Relaxed crystal structures

NiAl2S4 (P-3m1), relaxed in r2SCAN+rVV10:
{"group": "P-3m1", "cell": {"a": 3.607, "c": 12.011}, "sites": [["Ni", "1a", 0, 0, 0], ["Al", "2d", "1/3", "2/3", 0.2818], ["S", "2d", "1/3", "2/3", 0.101], ["S", "2d", "1/3", "2/3", 0.6357]]}

MgAl2S4 (P-3m1), relaxed in r2SCAN+rVV10:
{"group": "P-3m1", "cell": {"a": 3.687, "c": 12.204}, "sites": [["Mg", "1a", 0, 0, 0], ["Al", "2d", "1/3", "2/3", 0.2893], ["S", "2d", "1/3", "2/3", 0.1128], ["S", "2d", "1/3", "2/3", 0.6329]]}

HgTa2S4 (R32), relaxed in r2SCAN+rVV10:
{"group": "R32", "cell": {"a": 8.751, "c": 46.449}, "sites": [["Hg", "3a", 0, 0, 0], ["Hg", "18f", 0.4274, 0.2263, -0.0006], ["Ta", "6c", 0, 0, 0.4318], ["Ta", "18f", 0.1926, 0.2395, 0.0986], ["Ta", "18f", 0.4759, 0.0944, 0.0988], ["S", "6c", 0, 0, 0.0652], ["S", "18f", 0.1423, 0.4283, 0.0649], ["S", "18f", 0.4294, 0.2857, 0.0651], ["S", "6c", 0, 0, 0.1319], ["S", "18f", 0.144, 0.4282, 0.1319], ["S", "18f", 0.4289, 0.2853, 0.1322]]}

PbTa2S4 (R32), relaxed in r2SCAN+rVV10:
{"group": "R32", "cell": {"a": 8.859, "c": 45.112}, "sites": [["Pb", "3a", 0, 0, 0], ["Pb", "18f", 0.4226, 0.2117, 0.0003], ["Ta", "6c", 0, 0, 0.431], ["Ta", "18f", 0.1908, 0.2379, 0.0979], ["Ta", "18f", 0.4745, 0.0924, 0.0978], ["S", "6c", 0, 0, 0.0636], ["S", "18f", 0.1447, 0.4278, 0.0631], ["S", "18f", 0.4289, 0.2846, 0.0634], ["S", "6c", 0, 0, 0.1318], ["S", "18f", 0.1445, 0.4282, 0.1314], ["S", "18f", 0.4303, 0.2858, 0.1315]]}

BiTa2S4 (R32), relaxed in r2SCAN+rVV10:
{"group": "R32", "cell": {"a": 8.888, "c": 44.409}, "sites": [["Bi", "3a", 0, 0, 0], ["Bi", "18f", 0.4273, 0.2125, -0.0009], ["Ta", "6c", 0, 0, 0.4309], ["Ta", "18f", 0.1923, 0.2376, 0.0975], ["Ta", "18f", 0.4775, 0.0965, 0.0972], ["S", "6c", 0, 0, 0.063], ["S", "18f", 0.1442, 0.4286, 0.0626], ["S", "18f", 0.4281, 0.2848, 0.0622], ["S", "6c", 0, 0, 0.1318], ["S", "18f", 0.1423, 0.4274, 0.1312], ["S", "18f", 0.4298, 0.2858, 0.1317]]}

HgTa2S4 (P1), relaxed in r2SCAN+rVV10:
{"group": "P1", "cell": {"a": 8.801, "b": 8.804, "c": 15.548, "alpha": 87.38, "beta": 83.07, "gamma": 119.89}, "sites": [["Hg", "1a", 0.68, 0.005, 0.003], ["Hg", "1a", 0.0203, 0.2749, 0.0047], ["Hg", "1a", 0.3859, 0.2936, 1.0097], ["Hg", "1a", 0.3381, -0.0457, 0.0075], ["Hg", "1a", 0.9986, 0.9065, 0.009], ["Hg", "1a", 0.289, 0.6145, 0.0078], ["Hg", "1a", 0.6514, 0.6425, 1.0071], ["Ta", "1a", 0.8841, 0.0879, 0.3008], ["Ta", "1a", 0.0303, 0.5157, 0.3007], ["Ta", "1a", 0.1753, 0.9401, 0.3006], ["Ta", "1a", 0.3178, 0.3716, 0.3018], ["Ta", "1a", 0.4624, 0.8063, 0.3012], ["Ta", "1a", 0.6066, 0.2285, 0.3007], ["Ta", "1a", 0.7475, 0.655, 0.3012], ["Ta", "1a", 0.118, 0.8698, 0.7134], ["Ta", "1a", 0.823, 0.4392, 0.7133], ["Ta", "1a", 0.5392, 0.0114, 0.7125], ["Ta", "1a", 0.2568, 0.5814, 0.7125], ["Ta", "1a", -0.0272, 0.1522, 0.7119], ["Ta", "1a", 0.686, 0.7185, 0.7126], ["Ta", "1a", 0.4051, 0.2955, 0.7133], ["S", "1a", 0.7321, 0.8715, 0.1995], ["S", "1a", -0.1213, 0.3046, 0.1976], ["S", "1a", 0.019, 0.7311, 0.1979], ["S", "1a", 0.1591, 0.1575, 0.2001], ["S", "1a", 0.3062, 0.5886, 0.2005], ["S", "1a", 0.4485, 0.0194, 0.1984], ["S", "1a", 0.5895, 0.4436, 0.1994], ["S", "1a", 0.6645, 0.8215, 0.4016], ["S", "1a", 0.8107, 0.2538, 0.4024], ["S", "1a", -0.0494, 0.6807, 0.4017], ["S", "1a", 0.0904, 0.1064, 0.4008], ["S", "1a", 0.2388, 0.5398, 0.4006], ["S", "1a", 0.3794, -0.0303, 0.4016], ["S", "1a", 0.5211, 0.3928, 0.402], ["S", "1a", 0.1287, 0.0828, 0.8146], ["S", "1a", 0.8448, 0.6536, 0.8158], ["S", "1a", 0.5573, 0.2216, 0.8163], ["S", "1a", 0.2704, 0.7925, 0.8153], ["S", "1a", 0.983, 0.365, 0.8139], ["S", "1a", 0.6981, 0.9353, 0.8127], ["S", "1a", 0.4119, 0.5076, 0.8146], ["S", "1a", 0.1984, 0.1326, 0.6123], ["S", "1a", 0.9146, 0.7057, 0.6129], ["S", "1a", 0.6261, 0.2736, 0.6109], ["S", "1a", 0.3387, 0.8423, 0.612], ["S", "1a", 0.049, 0.4145, 0.613], ["S", "1a", 0.7651, 0.985, 0.6127], ["S", "1a", 0.4795, 0.5568, 0.6119]]}

HgW2S4 (R32), relaxed in r2SCAN+rVV10:
{"group": "R32", "cell": {"a": 8.392, "c": 48.446}, "sites": [["Hg", "3a", 0, 0, 0], ["Hg", "18f", 0.4255, 0.2118, 0.0002], ["W", "6c", 0, 0, 0.4328], ["W", "18f", 0.1907, 0.238, 0.0995], ["W", "18f", 0.476, 0.0954, 0.0996], ["S", "6c", 0, 0, 0.0673], ["S", "18f", 0.1425, 0.4283, 0.0673], ["S", "18f", 0.429, 0.2861, 0.0673], ["S", "6c", 0, 0, 0.1318], ["S", "18f", 0.1435, 0.4282, 0.1316], ["S", "18f", 0.4288, 0.2861, 0.1318]]}

HgW2S4 (R3), relaxed in r2SCAN+rVV10:
{"group": "R3", "cell": {"a": 8.393, "c": 47.701}, "sites": [["Hg", "3a", 0, 0, 0.3333], ["Hg", "9b", 0.1902, 0.2361, 0.0013], ["Hg", "9b", 0.4797, 0.0934, 0.0039], ["W", "3a", 0, 0, 0.4334], ["W", "9b", 0.1907, 0.2378, 0.1001], ["W", "9b", 0.4761, 0.0952, 0.1001], ["W", "3a", 0, 0, 0.5699], ["W", "9b", 0.9532, 0.7624, 0.9031], ["W", "9b", 0.3807, 0.9047, 0.9032], ["S", "3a", 0, 0, 0.0672], ["S", "9b", 0.1428, 0.4283, 0.0673], ["S", "9b", 0.4289, 0.2858, 0.0673], ["S", "3a", 0, 0, 0.1329], ["S", "9b", 0.1436, 0.4281, 0.1327], ["S", "9b", 0.4288, 0.2859, 0.1329], ["S", "3a", 0, 0, 0.936], ["S", "9b", 0.7153, 0.5722, 0.9359], ["S", "9b", 0.1429, 0.714, 0.9359], ["S", "3a", 0, 0, 0.8703], ["S", "9b", 0.7154, 0.5718, 0.8706], ["S", "9b", 0.143, 0.7139, 0.8703]]}

HgTa2S4 (P2/c), relaxed in r2SCAN+rVV10:
{"group": "P2/c", "cell": {"a": 15.217, "b": 3.318, "c": 5.745, "beta": 95.67}, "sites": [["Hg", "2a", 0, 0, 0], ["Ta", "4g", 0.3002, 0.2491, 0.6974], ["S", "4g", 0.1969, 0.2528, 0.3364], ["S", "4g", 0.4022, 0.2508, 0.3907]]}

HgTa2S4 (Pmm2), relaxed in r2SCAN+rVV10:
{"group": "Pmm2", "cell": {"a": 3.323, "b": 7.966, "c": 5.773}, "sites": [["Hg", "1a", 0, 0, 0], ["Ta", "1b", 0, 0.5, 0.3722], ["Ta", "1d", 0.5, 0.5, 0.842], ["S", "2g", 0, 0.316, 0.0274], ["S", "2h", 0.5, 0.2982, 0.5229]]}
